Relaxed structures: Fd-3m LuRh2(111) on Fd-3m LuIr2(111)

1 cell of LuRh2(111) on 1 of LuIr2(111), with [01-1] along [10-1]; the film is strained by +0.6% and +0.6% in the plane and −0.2% along its normal. The learned potential PET-MAD placed the film on the substrate, for up to three pairs of terminations. DFT then relaxed up to 6 Å on each side of the interface, with the rest of the substrate held and the rest of the film rigid, and the same atoms of each slab alone.

The interface (12 Ir, 12 Lu and 12 Rh atoms), relaxed in r2SCAN+rVV10:
36
Lattice="5.2542 0 0 -2.6271 4.5503 0 0 0 38.4" pbc="T T F"
Lu 2.626 1.516 7.339
Ir 2.627 4.546 7.665
Lu 0.004 3.032 8.427
Ir 1.3 0.749 9.89
Ir 3.959 0.743 9.889
Ir 2.638 3.048 9.883
Lu 0.001 3.032 11.57
Ir 2.628 1.517 12.014
Lu 0 0 12.568
Ir 2.621 0.006 14.17
Ir 1.318 2.274 14.179
Ir 3.935 2.278 14.171
Lu 5.245 0.006 15.77
Ir 0.002 3.035 16.31
Lu 2.629 1.516 16.831
Ir -0.003 1.51 18.443
Ir -1.322 3.794 18.445
Ir 1.315 3.796 18.448
Lu 2.622 1.52 20.025
Rh 0 0.004 20.587
Lu 0.002 3.033 21.094
Rh 1.312 0.758 22.707
Rh 3.94 0.761 22.7
Rh 2.629 3.037 22.704
Lu -0.001 3.04 24.319
Rh 2.626 1.522 24.805
Lu 0.008 0.001 25.342
Rh 2.63 0.019 26.943
Rh 1.332 2.276 26.936
Rh 3.939 2.27 26.935
Lu 0.009 0 28.593
Rh 0.007 3.034 29.011
Lu 2.636 1.514 29.876
Rh -1.324 3.803 31.049
Rh 0.006 1.5 31.051
Rh 1.337 3.8 31.052

The slab of Fd-3m LuIr2(111) alone (12 Ir and 6 Lu atoms), relaxed in r2SCAN+rVV10:
18
Lattice="5.2542 0 0 -2.6271 4.5503 0 0 0 25.6" pbc="T T F"
Lu 2.626 1.516 7.293
Ir 2.627 4.546 7.62
Lu 0.004 3.032 8.381
Ir 1.3 0.749 9.844
Ir 3.959 0.743 9.843
Ir 2.638 3.048 9.837
Lu 0.001 3.032 11.524
Ir 2.628 1.517 11.968
Lu 0 0 12.523
Ir 2.628 0.024 14.146
Ir 3.92 2.268 14.146
Ir 1.337 2.261 14.153
Lu -0.001 0.001 15.795
Ir -0.001 3.035 16.216
Lu 2.624 1.519 17.108
Ir -0.006 1.505 18.314
Ir -1.334 3.805 18.302
Ir 1.323 3.806 18.317

The strained slab of Fd-3m LuRh2(111) alone (6 Lu and 12 Rh atoms), relaxed in r2SCAN+rVV10:
18
Lattice="5.2542 0 0 -2.6271 4.5503 0 0 0 24" pbc="T T F"
Lu 2.62 1.528 6.555
Rh 0 0.006 6.859
Lu 0.003 3.039 7.675
Rh 1.302 0.764 9.04
Rh 3.946 0.765 9.04
Rh 2.624 3.055 9.044
Lu -0.004 3.047 10.783
Rh 2.627 1.524 11.155
Lu 0 0.011 11.714
Rh 2.622 0.028 13.315
Rh 1.324 2.285 13.308
Rh 3.931 2.279 13.307
Lu 0.001 0.009 14.965
Rh -0.001 3.043 15.384
Lu 2.628 1.523 16.248
Rh -0.002 1.51 17.423
Rh -1.332 3.812 17.421
Rh 1.329 3.809 17.424

The interface (12 Ir, 12 Lu and 12 Rh atoms), relaxed in r2SCAN+rVV10:
36
Lattice="5.2542 0 0 -2.6271 4.5503 0 0 0 38.4" pbc="T T F"
Ir 2.631 3.051 7.348
Ir 1.298 0.739 7.36
Ir 3.968 0.739 7.353
Lu 0.004 3.029 8.595
Ir 2.632 1.521 9.443
Lu -2.624 4.547 9.898
Ir -1.297 2.281 11.529
Ir 1.312 2.278 11.54
Ir 0.005 4.543 11.533
Lu 0 0 13.14
Ir -0.003 3.039 13.715
Lu 2.632 1.516 14.155
Ir 1.318 3.798 15.85
Ir 0.002 1.515 15.851
Ir -1.316 3.795 15.851
Lu 2.626 1.52 17.358
Ir 0.004 0 18.014
Lu 0.002 3.035 18.449
Rh 1.343 0.785 20.105
Rh 3.909 0.778 20.101
Rh 2.622 2.998 20.106
Lu -0.004 3.039 21.683
Rh 0.002 0.002 22.216
Lu 2.62 1.524 22.787
Rh -0.005 1.532 24.325
Rh -1.303 3.79 24.327
Rh 1.303 3.793 24.327
Lu 2.633 1.515 25.933
Rh 0.004 3.033 26.485
Lu -2.622 4.548 26.891
Rh 2.632 0.01 28.604
Rh 1.331 2.263 28.599
Rh 3.932 2.261 28.602
Lu 2.632 4.54 29.981
Rh 2.626 1.51 30.785
Lu 0 3.026 31.067

The slab of Fd-3m LuIr2(111) alone (12 Ir and 6 Lu atoms), relaxed in r2SCAN+rVV10:
18
Lattice="5.2542 0 0 -2.6271 4.5503 0 0 0 25.6" pbc="T T F"
Ir 1.298 0.739 7.296
Ir 3.968 0.739 7.29
Ir 2.631 3.051 7.285
Lu 0.004 3.029 8.531
Ir 2.632 1.521 9.379
Lu -2.624 4.547 9.835
Ir -1.297 2.281 11.466
Ir 1.312 2.278 11.476
Ir 0.005 4.543 11.47
Lu 0 0 13.076
Ir -0.005 3.04 13.668
Lu 2.632 1.515 14.051
Ir 0.007 1.493 15.775
Ir -1.322 3.795 15.789
Ir 1.336 3.797 15.781
Lu 2.627 1.516 17.207
Ir 5.244 0.01 17.978
Lu 0.003 3.032 18.347

The strained slab of Fd-3m LuRh2(111) alone (6 Lu and 12 Rh atoms), relaxed in r2SCAN+rVV10:
18
Lattice="5.2542 0 0 -2.6271 4.5503 0 0 0 24" pbc="T T F"
Rh 1.324 0.77 6.589
Rh 3.932 0.768 6.589
Rh 2.625 3.027 6.583
Lu -0.005 3.038 7.729
Rh 5.247 0.004 8.648
Lu 2.628 1.517 9.026
Rh 0.004 1.541 10.706
Rh -1.301 3.782 10.703
Rh 1.292 3.78 10.703
Lu 2.629 1.52 12.29
Rh 0 3.038 12.842
Lu 0.001 0.002 13.247
Rh 2.627 0.015 14.961
Rh 1.327 2.268 14.956
Rh 3.928 2.265 14.959
Lu 2.627 4.545 16.337
Rh 2.622 1.514 17.142
Lu -0.004 3.03 17.423

The interface (12 Ir, 12 Lu and 12 Rh atoms), relaxed in r2SCAN+rVV10:
36
Lattice="5.2542 0 0 -2.6271 4.5503 0 0 0 38.4" pbc="T T F"
Lu 2.626 1.516 7.164
Ir 2.627 4.546 7.49
Lu 0.004 3.032 8.252
Ir 1.3 0.749 9.715
Ir 3.959 0.743 9.714
Ir 2.638 3.048 9.708
Lu 0.001 3.032 11.395
Ir 2.628 1.517 11.839
Lu 0 0 12.393
Ir 2.63 0.037 14.029
Ir -1.306 2.297 13.961
Ir 1.339 2.272 14.03
Lu 0.011 0.021 15.581
Ir -0.007 3.04 16.11
Lu 2.678 1.557 16.945
Ir 0.016 1.482 18.223
Ir -1.348 3.843 18.222
Ir 1.299 3.796 18.236
Rh -0.013 3.029 20.339
Rh 3.902 0.78 20.366
Rh 2.625 2.988 20.384
Lu 1.23 0.714 21.531
Rh 1.273 3.783 22.468
Lu 3.885 2.25 22.957
Rh 1.257 2.225 24.519
Rh -0.077 4.534 24.535
Rh 2.569 4.528 24.575
Lu 3.876 2.263 26.131
Rh 1.247 0.745 26.683
Lu 1.25 3.778 27.089
Rh -0.076 1.509 28.802
Rh 2.578 1.509 28.797
Rh -1.375 3.76 28.8
Lu 1.255 3.774 30.179
Rh 3.877 2.253 30.983
Lu 1.251 0.738 31.265
